Relaxed structures: La2Ni9Si

In La2Ni9Si, one La atom in 6 was replaced by Y or Gd. All runs used one cell of 36 atoms, in which the atoms and the lattice relaxed.

La2Ni9Si (Cmmm), relaxed in PBEsol:
{"group": "Cmmm", "cell": {"a": 5.038, "b": 8.32, "c": 7.86}, "sites": [["La", "4k", 0, 0, 0.2396], ["Ni", "2b", 0, 0.5, 0], ["Ni", "4e", 0.25, 0.25, 0], ["Ni", "4f", 0.25, 0.25, 0.5], ["Ni", "8n", 0, 0.3382, 0.2521], ["Si", "2c", 0, 0.5, 0.5]]}

Y substituting for La in La2Ni9Si (Cmmm), 1 in 6, relaxed in PBEsol:
{"group": "Cmm2", "cell": {"a": 8.295, "b": 15.046, "c": 7.853}, "sites": [["La", "2a", 0, 0, 0.7627], ["La", "4e", 0, 0.333, 0.2389], ["La", "4e", 0, 0.333, 0.7592], ["Ni", "2b", 0, 0.5, 0.0003], ["Ni", "4c", 0.25, 0.25, 0.0009], ["Ni", "4c", 0.25, 0.25, 0.4988], ["Ni", "4d", 0.1618, 0.5, 0.7479], ["Ni", "4d", 0.1637, 0.5, 0.252], ["Ni", "4e", 0, 0.165, 0.001], ["Ni", "8f", 0.1608, 0.1646, 0.2518], ["Ni", "8f", 0.1619, 0.1665, 0.7478], ["Ni", "8f", 0.2479, 0.0825, 0.499], ["Ni", "8f", 0.248, 0.0823, 0.0015], ["Si", "2b", 0, 0.5, 0.4996], ["Si", "4e", 0, 0.1648, 0.4984], ["Y", "2a", 0, 0, 0.243]]}

Y substituting for La in La2Ni9Si (Cmmm), 1 in 6, relaxed in r2SCAN:
{"group": "Cmm2", "cell": {"a": 8.34, "b": 15.183, "c": 7.88}, "sites": [["La", "2a", 0, 0, 0.2371], ["La", "4e", 0, 0.3329, 0.761], ["La", "4e", 0, 0.333, 0.241], ["Ni", "2b", 0, 0.5, 0.9996], ["Ni", "4c", 0.25, 0.25, 0.5014], ["Ni", "4c", 0.25, 0.25, 0.9991], ["Ni", "4d", 0.1612, 0.5, 0.2524], ["Ni", "4d", 0.1635, 0.5, 0.7477], ["Ni", "4e", 0, 0.1647, 0.9989], ["Ni", "8f", 0.1601, 0.1642, 0.748], ["Ni", "8f", 0.1613, 0.1665, 0.2526], ["Ni", "8f", 0.2477, 0.0821, 0.9983], ["Ni", "8f", 0.2478, 0.0824, 0.5012], ["Si", "2b", 0, 0.5, 0.5006], ["Si", "4e", 0, 0.1646, 0.5018], ["Y", "2a", 0, 0, 0.756]]}

Gd substituting for La in La2Ni9Si (Cmmm), 1 in 6, spin-polarized, relaxed in PBEsol:
{"group": "Cmm2", "cell": {"a": 8.299, "b": 15.055, "c": 7.854}, "sites": [["Gd", "2a", 0, 0, 0.2425], ["La", "2a", 0, 0, 0.7625], ["La", "4e", 0, 0.333, 0.239], ["La", "4e", 0, 0.3331, 0.7595], ["Ni", "2b", 0, 0.5, 0.0004], ["Ni", "4c", 0.25, 0.25, 0.0009], ["Ni", "4c", 0.25, 0.25, 0.4988], ["Ni", "4d", 0.1617, 0.5, 0.748], ["Ni", "4d", 0.1638, 0.5, 0.252], ["Ni", "4e", 0, 0.1652, 0.0007], ["Ni", "8f", 0.1608, 0.1647, 0.2518], ["Ni", "8f", 0.1619, 0.1666, 0.7478], ["Ni", "8f", 0.2482, 0.0824, 0.0012], ["Ni", "8f", 0.2483, 0.0826, 0.4992], ["Si", "2b", 0, 0.5, 0.4995], ["Si", "4e", 0, 0.165, 0.4987]]}

Gd substituting for La in La2Ni9Si (Cmmm), 1 in 6, spin-polarized, relaxed in r2SCAN (doubtful):
{"group": "Cmm2", "cell": {"a": 8.345, "b": 15.194, "c": 7.891}, "sites": [["Gd", "2a", 0, 0, 0.2444], ["La", "2a", 0, 0, 0.7617], ["La", "4e", 0, 0.3329, 0.2399], ["La", "4e", 0, 0.333, 0.7586], ["Ni", "2b", 0, 0.5, 0.0004], ["Ni", "4c", 0.25, 0.25, 0.0007], ["Ni", "4c", 0.25, 0.25, 0.4987], ["Ni", "4d", 0.1608, 0.5, 0.7481], ["Ni", "4d", 0.1631, 0.5, 0.2518], ["Ni", "4e", 0, 0.165, 0.0009], ["Ni", "8f", 0.16, 0.1645, 0.2516], ["Ni", "8f", 0.1611, 0.1665, 0.7479], ["Ni", "8f", 0.248, 0.0823, 0.0014], ["Ni", "8f", 0.2482, 0.0826, 0.4991], ["Si", "2b", 0, 0.5, 0.4994], ["Si", "4e", 0, 0.1649, 0.4985]]}
